Relaxed structures from a DFT study of interstitial H in amorphous In-Ga-Zn oxide (In:Ga:Zn = 1:1:2)

They can include metastable forms and reference structures, such as a clean host or a free molecule. Learned potentials proposed many of the starting structures, and made any amorphous part.

A periodic cell (Ga18HIn18O90Zn36, charge -1), relaxed in r2SCAN:
163
Lattice="12.6079 0 0 0 12.6079 0 0 0 12.6079" pbc="T T T"
O 9.879 0.104 0.119
Zn 7.812 3.614 0.107
O 1.695 6.097 0.149
O 3.294 11.964 0.095
O 10.986 9.642 0.19
O 5.191 9.91 0.172
Zn 5.363 11.97 0.215
O 11.665 6.867 0.343
O 8.195 9.31 0.374
O 1.487 10.011 0.449
In 9.799 7.852 0.668
O 2.552 3.206 0.812
Zn 3.215 7.089 0.768
O 7.277 11.992 0.771
Zn 11.714 0.403 0.923
O 7.697 5.474 0.913
Ga 6.184 6.465 0.931
In 2.565 1.047 1.021
O 12.516 4.332 1.336
Ga 12.466 9.871 1.271
Zn 3.472 10.17 1.297
Ga 8.518 0.633 1.374
Ga 10.709 3.766 1.42
Ga 0.33 6.142 1.429
Zn 6.739 10.042 1.482
O 8.156 2.405 1.572
O 4.535 5.832 1.625
O 4.554 1.484 1.71
O 11.251 2.061 1.823
In 4.539 3.653 1.793
O 12.094 11.468 2.092
O 6.234 7.848 2.162
O 3.25 8.396 2.374
O 9.934 4.849 2.629
O 12.444 8.623 2.604
In 1.043 3.218 2.696
O 9.523 8.027 2.673
O 4.612 11.176 2.672
O 1.384 1.163 2.769
Zn 8.04 4.972 2.771
O 9.378 0.144 2.924
O 1.296 6.232 2.981
Ga 4.866 0.338 3.167
O 6.192 3.915 3.21
Ga 4.691 7.601 3.234
Zn 7.328 2.301 3.389
Zn 1.574 8.184 3.38
O 7.29 10.273 3.366
O 3.015 3.605 3.513
O 6.572 0.607 3.731
In 10.538 1.699 3.779
In 7.677 8.272 3.76
Ga 10.935 8.358 3.795
Ga 12.142 11.269 3.915
Zn 8.081 11.91 4.043
O 12.063 3.375 4.132
Zn 10.9 4.996 4.239
Zn 2.572 5.38 4.156
O 7.558 6.174 4.275
O 8.876 2.779 4.439
Zn 5.528 10.562 4.362
Ga 1.71 0.453 4.497
O 3.59 0.648 4.477
O 1.311 11.249 4.538
O 4.272 6.32 4.59
O 11.429 6.817 4.633
O 5.458 8.625 4.616
O 11.823 0.3 4.678
O 11.142 9.952 4.718
In 5.923 4.961 5.021
Zn 3.56 2.449 5.19
O 1.671 8.302 5.281
O 9.036 8.325 5.35
O 1.581 1.89 5.798
O 1.376 4.994 5.782
O 8.921 11.793 5.826
In 8.888 6.392 6.022
In 0.403 6.853 5.969
O 5.713 11.602 5.971
In 12.582 3.247 6.127
O 10.219 4.781 6.097
Zn 9.701 9.983 6.137
Zn 1.84 10.107 6.075
O 4.585 3.803 6.157
Zn 10.701 12.583 6.269
In 4.492 7.945 6.37
O 10.776 1.926 6.523
In 8.838 3.096 6.491
O 7.299 4.886 6.669
O 3.714 9.835 6.757
Zn 7.285 12.501 6.764
Zn 3.076 4.863 6.899
Ga 4.217 11.982 6.964
O 7.306 1.797 7.074
O 4.144 1.269 7.166
O 2.236 11.975 7.275
O 3.177 6.719 7.448
O 6.366 7.832 7.416
Zn 5.584 2.503 7.485
O 11.815 6.947 7.643
O 11.117 11.377 7.748
In 2.196 1.48 7.902
O 9.262 9.452 8.011
O 12.177 3.759 8.092
Zn 7.242 9.373 8.107
O 1.183 9.576 8.069
Zn 10.647 5.112 8.181
O 9.065 6.505 8.169
O 2.475 3.674 8.308
In 7.003 6.072 8.441
O 7.558 11.324 8.387
O 9.394 3.431 8.544
In 10.964 1.909 8.645
Zn 10.288 7.951 8.623
Zn 0.502 7.947 8.732
In 0.412 11.477 8.705
O 0.336 0.995 8.816
In 3.169 9.992 8.804
Ga 9.45 11.265 8.815
O 4.614 11.54 8.785
Zn 0.932 4.57 9.163
O 9.581 0.453 9.285
O 5.172 5.669 9.28
O 5.698 2.888 9.454
Zn 7.771 3.12 9.494
In 3.3 6.527 9.562
Zn 3.795 3.253 9.733
O 1.199 6.428 9.781
Zn 6.293 11.443 9.816
O 11.64 8.364 10.037
O 3.854 8.471 9.99
O 2.737 1.645 10.123
O 11.051 5.334 10.209
O 6.474 9.429 10.221
O 2.267 11.35 10.157
Zn 3.761 0.033 10.297
O 7.496 5.005 10.303
O 9.467 10.45 10.575
Zn 0.762 1.609 10.732
O 11.288 2.076 10.775
O 12.409 11.166 10.753
O 3.502 4.81 10.969
Ga 5.659 5.077 10.993
Zn 9.187 5.577 11.035
Zn 8.083 8.879 11.033
Ga 11.188 9.864 10.98
O 5.564 0.155 11.058
Zn 9.524 1.094 11.099
O 0.726 3.734 11.052
Zn 12.183 6.75 11.084
Zn 6.036 1.986 11.248
O 7.979 2.26 11.248
Ga 11.435 3.83 11.199
O 9.266 7.432 11.309
Ga 5.114 8.66 11.377
O 5.801 6.882 11.775
Ga 1.464 11.39 11.815
Ga 2.088 4.427 12.117
O 5.701 3.704 12.329
H 3.56 8.157 12.266
O 0.821 0.521 12.414
O 10.018 4.127 12.363
Zn 9.047 10.977 12.57

A periodic cell (Ga18HIn18O90Zn36, charge -1), relaxed in HSE06:
163
Lattice="12.6079 0 0 0 12.6079 0 0 0 12.6079" pbc="T T T"
O 9.875 0.127 0.113
Zn 7.768 3.59 0.121
O 1.708 6.081 0.142
O 3.299 11.981 0.109
O 11.018 9.654 0.176
O 5.204 9.91 0.178
Zn 5.361 11.966 0.19
O 11.688 6.875 0.347
O 8.233 9.334 0.396
O 1.499 10.034 0.454
In 9.844 7.887 0.675
O 2.552 3.192 0.796
Zn 3.218 7.075 0.792
O 7.272 11.994 0.763
Zn 11.715 0.411 0.925
O 7.662 5.437 0.924
In 2.564 1.052 1.023
Ga 6.163 6.439 0.953
Ga 12.484 9.894 1.271
Zn 3.489 10.171 1.306
Ga 8.508 0.631 1.365
Ga 10.719 3.776 1.419
O 12.525 4.335 1.369
Ga 0.352 6.136 1.418
Zn 6.762 10.065 1.478
O 8.133 2.39 1.578
O 4.522 5.783 1.603
O 4.537 1.493 1.731
O 11.257 2.071 1.83
In 4.52 3.641 1.799
O 12.094 11.478 2.096
O 6.222 7.811 2.19
O 3.263 8.398 2.395
O 9.923 4.82 2.636
O 12.45 8.656 2.603
In 1.021 3.196 2.706
O 9.538 8.021 2.669
O 4.604 11.178 2.694
O 1.392 1.158 2.77
Zn 8.032 4.956 2.774
O 9.372 0.143 2.906
O 1.313 6.267 2.961
Ga 4.864 0.336 3.17
O 6.167 3.888 3.228
Ga 4.694 7.628 3.274
Zn 7.32 2.284 3.401
Zn 1.575 8.203 3.389
O 7.291 10.247 3.371
O 2.976 3.611 3.497
O 6.57 0.585 3.728
In 7.693 8.253 3.739
In 10.526 1.693 3.762
Ga 10.955 8.355 3.781
Ga 12.127 11.275 3.918
Zn 8.089 11.896 4.026
O 12.06 3.369 4.148
Zn 2.567 5.393 4.136
Zn 10.885 4.987 4.245
O 7.542 6.163 4.27
O 8.88 2.753 4.444
Zn 5.535 10.558 4.372
Ga 1.727 0.446 4.494
O 3.591 0.662 4.475
O 4.275 6.317 4.582
O 11.443 6.809 4.601
O 1.287 11.262 4.56
O 11.779 0.297 4.67
O 5.459 8.625 4.654
O 11.123 9.948 4.702
In 5.906 4.959 5.012
Zn 3.536 2.468 5.163
O 1.622 8.312 5.291
O 9.006 8.3 5.351
O 1.575 1.879 5.797
O 1.375 5.003 5.774
O 8.913 11.781 5.818
In 0.384 6.841 5.948
In 8.833 6.383 6.029
O 5.695 11.598 5.983
In 12.591 3.231 6.127
O 4.571 3.799 6.135
O 10.171 4.796 6.087
Zn 9.675 9.967 6.112
Zn 1.834 10.101 6.097
Zn 10.686 12.581 6.272
In 4.524 7.959 6.413
O 10.781 1.927 6.534
In 8.845 3.082 6.484
O 7.261 4.902 6.671
O 3.703 9.815 6.79
Zn 7.281 12.49 6.76
Zn 3.074 4.871 6.893
O 7.305 1.796 7.025
Ga 4.212 11.976 6.985
O 4.143 1.255 7.192
O 2.24 11.975 7.284
O 6.378 7.834 7.446
Zn 5.588 2.494 7.457
O 3.226 6.716 7.458
O 11.825 6.959 7.623
O 11.13 11.398 7.763
In 2.202 1.48 7.898
O 9.28 9.464 8.001
O 12.173 3.769 8.071
Zn 7.271 9.37 8.125
O 1.185 9.591 8.1
Zn 10.627 5.105 8.169
O 9.05 6.508 8.162
O 2.468 3.671 8.29
In 6.996 6.067 8.448
O 7.571 11.325 8.395
O 9.39 3.423 8.526
In 10.969 1.909 8.637
Zn 10.298 7.949 8.583
Zn 0.496 7.951 8.732
In 0.42 11.492 8.706
O 0.346 1.004 8.806
In 3.162 9.988 8.827
Ga 9.464 11.272 8.812
O 4.613 11.515 8.793
Zn 0.932 4.57 9.152
O 9.593 0.459 9.28
O 5.18 5.69 9.305
O 5.706 2.899 9.422
Zn 7.777 3.149 9.501
In 3.307 6.534 9.568
Zn 3.8 3.267 9.708
O 1.213 6.432 9.765
Zn 6.292 11.423 9.814
O 11.628 8.359 10.03
O 3.848 8.472 10.014
O 2.747 1.654 10.104
O 11.047 5.335 10.201
O 6.487 9.414 10.243
O 2.279 11.359 10.165
Zn 3.768 0.043 10.274
O 7.5 5.023 10.307
O 9.486 10.451 10.571
Zn 0.774 1.616 10.723
O 11.293 2.087 10.749
O 12.432 11.158 10.741
O 3.494 4.81 10.949
O 5.568 0.155 11.043
Ga 5.666 5.089 11.005
Ga 11.206 9.866 10.965
Zn 9.53 1.114 11.088
O 0.723 3.741 11.05
Zn 9.19 5.578 11.067
Zn 12.175 6.752 11.074
Zn 8.098 8.883 11.068
Zn 6.04 1.989 11.202
O 7.98 2.27 11.241
Ga 11.438 3.833 11.181
O 9.263 7.425 11.362
Ga 5.12 8.654 11.39
O 5.795 6.881 11.802
Ga 1.479 11.402 11.815
Ga 2.1 4.417 12.106
O 5.685 3.695 12.302
H 3.561 8.169 12.292
O 0.829 0.526 12.409
O 10.045 4.126 12.362
Zn 9.075 10.992 12.558
